Relaxed structures: P21/c XeF4(10-2) on P63/mmc MoS2(0001)

2 cells of XeF4(10-2) on 10 of MoS2(0001), with [010] along [1-100]; the film is strained by −2.6% and −3.0% in the plane and +1.5% along its normal. The learned potential PET-MAD placed the film on the substrate, for up to three pairs of terminations. DFT then relaxed up to 6 Å on each side of the interface, with the rest of the substrate held and the rest of the film rigid, and the same atoms of each slab alone.

The interface (96 F, 40 Mo, 80 S and 24 Xe atoms), relaxed in r2SCAN+rVV10:
240
Lattice="0 5.4989 0 -15.8738 0 0 0 0 60.48" pbc="T T F"
S -14.288 0.918 7.511
S -11.113 0.918 7.511
S -7.938 0.918 7.511
S -4.763 0.918 7.511
S -1.589 0.918 7.511
S -12.7 3.667 7.511
S -9.525 3.667 7.511
S -6.351 3.667 7.511
S -3.176 3.667 7.511
S -0.001 3.667 7.511
Mo -12.701 1.833 9.066
Mo -9.527 1.833 9.066
Mo -6.352 1.833 9.066
Mo -3.177 1.833 9.066
Mo -0.002 1.833 9.066
Mo -14.289 4.583 9.066
Mo -11.114 4.583 9.066
Mo -7.939 4.583 9.066
Mo -4.764 4.583 9.066
Mo -1.59 4.583 9.066
S -14.289 0.918 10.622
S -11.114 0.918 10.622
S -7.939 0.918 10.622
S -4.764 0.918 10.622
S -1.589 0.918 10.622
S -12.701 3.668 10.622
S -9.526 3.668 10.622
S -6.352 3.668 10.622
S -3.177 3.668 10.622
S -0.002 3.668 10.622
S -12.699 1.833 13.672
S -9.524 1.833 13.672
S -6.349 1.833 13.672
S -3.175 1.833 13.672
S 0 1.833 13.672
S -14.287 4.582 13.672
S -11.112 4.582 13.672
S -7.937 4.582 13.672
S -4.762 4.582 13.672
S -1.587 4.582 13.672
Mo -14.287 0.916 15.227
Mo -11.112 0.916 15.227
Mo -7.937 0.916 15.227
Mo -4.762 0.916 15.227
Mo -1.587 0.916 15.227
Mo -12.699 3.666 15.227
Mo -9.524 3.666 15.227
Mo -6.349 3.666 15.227
Mo -3.175 3.666 15.227
Mo 0 3.666 15.227
S -12.699 1.833 16.783
S -9.524 1.833 16.783
S -6.349 1.833 16.783
S -3.175 1.833 16.783
S 0 1.833 16.783
S -14.287 4.582 16.783
S -11.112 4.582 16.783
S -7.937 4.582 16.783
S -4.762 4.582 16.783
S -1.587 4.582 16.783
S -14.287 0.916 19.873
S -11.112 0.916 19.873
S -7.937 0.916 19.873
S -4.762 0.916 19.873
S -1.587 0.916 19.873
S -12.699 3.666 19.873
S -9.524 3.666 19.873
S -6.349 3.666 19.873
S -3.175 3.666 19.873
S 0 3.666 19.873
Mo -12.699 1.833 21.428
Mo -9.524 1.833 21.428
Mo -6.349 1.833 21.428
Mo -3.175 1.833 21.428
Mo 0 1.833 21.428
Mo -14.287 4.582 21.428
Mo -11.112 4.582 21.428
Mo -7.937 4.582 21.428
Mo -4.762 4.582 21.428
Mo -1.587 4.582 21.428
S -14.287 0.916 22.984
S -11.112 0.916 22.984
S -7.937 0.916 22.984
S -4.762 0.916 22.984
S -1.587 0.916 22.984
S -12.699 3.666 22.984
S -9.524 3.666 22.984
S -6.349 3.666 22.984
S -3.175 3.666 22.984
S 0 3.666 22.984
S -12.706 1.832 26.088
S -9.527 1.831 26.088
S -6.355 1.831 26.085
S -3.176 1.834 26.089
S -0.006 1.834 26.089
S -14.291 4.582 26.089
S -11.116 4.583 26.087
S -7.944 4.583 26.086
S -4.764 4.582 26.086
S -1.592 4.583 26.091
Mo -14.293 0.915 27.644
Mo -11.116 0.918 27.642
Mo -7.941 0.915 27.645
Mo -4.767 0.917 27.64
Mo -1.591 0.915 27.646
Mo -12.703 3.665 27.643
Mo -9.529 3.664 27.642
Mo -6.354 3.665 27.638
Mo -3.179 3.666 27.647
Mo -0.005 3.668 27.645
S -12.709 1.829 29.193
S -9.528 1.832 29.201
S -6.351 1.837 29.195
S -3.179 1.827 29.196
S -0.005 1.839 29.196
S -14.286 4.579 29.199
S -11.114 4.588 29.194
S -7.942 4.575 29.191
S -4.773 4.587 29.192
S -1.593 4.582 29.204
F -15.692 0.24 31.73
F -7.728 0.621 31.735
F -11.58 2.982 31.698
F -3.725 3.404 31.732
F -13.201 0.467 32.937
F -5.293 0.788 33.011
F -9.175 3.046 33.01
F -1.309 3.01 32.986
Xe -15.061 0.329 33.567
Xe -7.156 0.524 33.587
Xe -11.063 3.16 33.562
Xe -3.162 3.296 33.587
F -12.974 3.289 34.01
F -1.066 0.194 34.119
F -9.046 0.271 34.059
F -5.043 3.56 34.089
F -11.525 0.501 35.313
F -3.554 0.5 35.303
F -15.466 3.159 35.312
F -7.538 3.2 35.315
F -14.502 0.389 35.46
F -6.623 0.446 35.488
F -2.636 3.236 35.49
F -10.562 3.316 35.467
F -9.158 1.118 36.778
F -1.195 1.099 36.789
F -13.107 2.565 36.795
F -5.18 2.571 36.775
Xe -10.951 0.446 37.202
Xe -2.997 0.446 37.197
Xe -14.908 3.22 37.203
Xe -6.971 3.24 37.204
F -8.755 3.893 37.688
F -0.818 3.878 37.682
F -12.732 5.281 37.676
F -4.782 5.285 37.662
F -15.08 0.585 38.729
F -7.143 0.585 38.729
F -11.119 3.121 38.732
F -3.182 3.121 38.732
F -10.448 0.356 39.096
F -2.511 0.356 39.096
F -14.423 3.31 39.102
F -6.487 3.31 39.102
F -12.748 1.308 40.111
F -4.811 1.308 40.111
F -8.785 2.339 40.125
F -0.848 2.339 40.125
Xe -14.457 0.472 40.604
Xe -6.52 0.472 40.604
Xe -10.485 3.215 40.6
Xe -2.548 3.215 40.6
F -12.182 4.096 41.069
F -4.245 4.096 41.069
F -8.227 5.112 41.075
F -0.29 5.112 41.075
F -10.517 0.585 42.103
F -2.58 0.585 42.103
F -14.492 3.121 42.106
F -6.556 3.121 42.106
F -13.821 0.356 42.471
F -5.884 0.356 42.471
F -9.86 3.31 42.477
F -1.923 3.31 42.477
F -8.184 1.308 43.485
F -0.248 1.308 43.485
F -12.159 2.339 43.5
F -4.222 2.339 43.5
Xe -9.893 0.472 43.979
Xe -1.957 0.472 43.979
Xe -13.859 3.215 43.974
Xe -5.922 3.215 43.974
F -15.556 4.096 44.443
F -7.619 4.096 44.443
F -11.6 5.112 44.45
F -3.663 5.112 44.45
F -13.891 0.585 45.478
F -5.954 0.585 45.478
F -9.929 3.121 45.481
F -1.992 3.121 45.481
F -9.258 0.356 45.846
F -1.321 0.356 45.846
F -13.234 3.31 45.852
F -5.297 3.31 45.852
F -11.621 1.065 46.978
F -3.684 1.065 46.978
F -15.604 2.642 46.983
F -7.667 2.642 46.983
Xe -13.463 0.504 47.416
Xe -5.526 0.504 47.416
Xe -9.508 3.199 47.421
Xe -1.571 3.199 47.421
F -11.343 3.776 47.854
F -3.406 3.776 47.854
F -15.297 5.427 47.856
F -7.361 5.427 47.856
F -9.89 0.499 49.138
F -1.953 0.499 49.138
F -13.87 3.21 49.146
F -5.933 3.21 49.146
F -13 0.467 49.349
F -5.063 0.467 49.349
F -9.049 3.24 49.355
F -1.112 3.24 49.355
F -15.459 0.803 50.665
F -7.522 0.803 50.665
F -11.521 2.88 50.672
F -3.584 2.88 50.672
Xe -9.431 0.464 51.071
Xe -1.494 0.464 51.071
Xe -13.427 3.214 51.082
Xe -5.49 3.214 51.082
F -11.317 0.108 51.571
F -3.38 0.108 51.571
F -15.322 3.557 51.563
F -7.385 3.557 51.563
F -8.949 0.441 52.965
F -1.012 0.441 52.965
F -12.96 3.201 52.982
F -5.023 3.201 52.982

The strained slab of P21/c XeF4(10-2) alone (96 F and 24 Xe atoms), relaxed in r2SCAN+rVV10:
120
Lattice="0 5.4989 0 -15.8738 0 0 0 0 34.56" pbc="T T F"
F -15.54 0.472 6.63
F -7.604 0.467 6.626
F -11.586 3.162 6.625
F -3.64 3.175 6.624
F -13.146 0.569 7.974
F -5.217 0.569 7.972
F -9.19 3.064 7.983
F -1.254 3.071 7.966
Xe -7.11 0.443 8.5
Xe -15.037 0.452 8.502
Xe -11.083 3.195 8.499
Xe -3.14 3.204 8.499
F -9.017 0.309 8.958
F -1.073 0.326 8.959
F -12.992 3.324 8.957
F -5.047 3.338 8.957
F -11.534 0.465 10.285
F -3.598 0.477 10.286
F -15.499 3.2 10.288
F -7.569 3.196 10.288
F -14.553 0.422 10.415
F -6.619 0.42 10.412
F -10.595 3.234 10.409
F -2.661 3.241 10.413
F -9.198 1.02 11.748
F -1.259 1.02 11.747
F -13.169 2.641 11.755
F -5.229 2.647 11.752
Xe -11.013 0.421 12.181
Xe -3.078 0.429 12.182
Xe -14.986 3.233 12.187
Xe -7.046 3.236 12.187
F -12.825 5.339 12.641
F -4.887 5.337 12.64
F -8.858 3.822 12.653
F -0.923 3.822 12.657
F -15.193 0.577 13.731
F -7.256 0.577 13.731
F -11.231 3.113 13.734
F -3.294 3.113 13.734
F -10.56 0.348 14.098
F -2.623 0.348 14.098
F -14.536 3.301 14.104
F -6.599 3.301 14.104
F -12.86 1.3 15.113
F -4.923 1.3 15.113
F -8.898 2.331 15.127
F -0.961 2.331 15.127
Xe -14.569 0.463 15.606
Xe -6.632 0.463 15.606
Xe -10.598 3.207 15.602
Xe -2.661 3.207 15.602
F -12.294 4.088 16.071
F -4.357 4.088 16.071
F -8.339 5.104 16.077
F -0.402 5.104 16.077
F -10.629 0.577 17.105
F -2.692 0.577 17.105
F -14.605 3.113 17.108
F -6.668 3.113 17.108
F -13.934 0.348 17.473
F -5.997 0.348 17.473
F -9.973 3.301 17.479
F -2.036 3.301 17.479
F -8.297 1.3 18.487
F -0.36 1.3 18.487
F -12.271 2.331 18.502
F -4.334 2.331 18.502
Xe -10.006 0.463 18.981
Xe -2.069 0.463 18.981
Xe -13.971 3.207 18.977
Xe -6.035 3.207 18.977
F -15.668 4.088 19.445
F -7.731 4.088 19.445
F -11.713 5.104 19.452
F -3.776 5.104 19.452
F -14.003 0.577 20.48
F -6.066 0.577 20.48
F -10.042 3.113 20.483
F -2.105 3.113 20.483
F -9.37 0.348 20.848
F -1.434 0.348 20.848
F -13.346 3.301 20.854
F -5.409 3.301 20.854
F -11.733 1.057 21.98
F -3.796 1.057 21.98
F -15.716 2.634 21.985
F -7.779 2.634 21.985
Xe -13.576 0.495 22.418
Xe -5.639 0.495 22.418
Xe -9.62 3.191 22.423
Xe -1.683 3.191 22.423
F -11.455 3.767 22.856
F -3.518 3.767 22.856
F -15.41 5.419 22.858
F -7.473 5.419 22.858
F -10.002 0.49 24.14
F -2.066 0.49 24.14
F -13.982 3.202 24.148
F -6.046 3.202 24.148
F -13.113 0.459 24.351
F -5.176 0.459 24.351
F -9.161 3.231 24.357
F -1.224 3.231 24.357
F -15.571 0.795 25.667
F -7.634 0.795 25.667
F -11.633 2.872 25.674
F -3.696 2.872 25.674
Xe -9.543 0.456 26.073
Xe -1.606 0.456 26.073
Xe -13.539 3.206 26.084
Xe -5.602 3.206 26.084
F -11.429 0.1 26.573
F -3.492 0.1 26.573
F -15.434 3.549 26.565
F -7.497 3.549 26.565
F -9.061 0.433 27.967
F -1.124 0.433 27.967
F -13.072 3.193 27.984
F -5.136 3.193 27.984
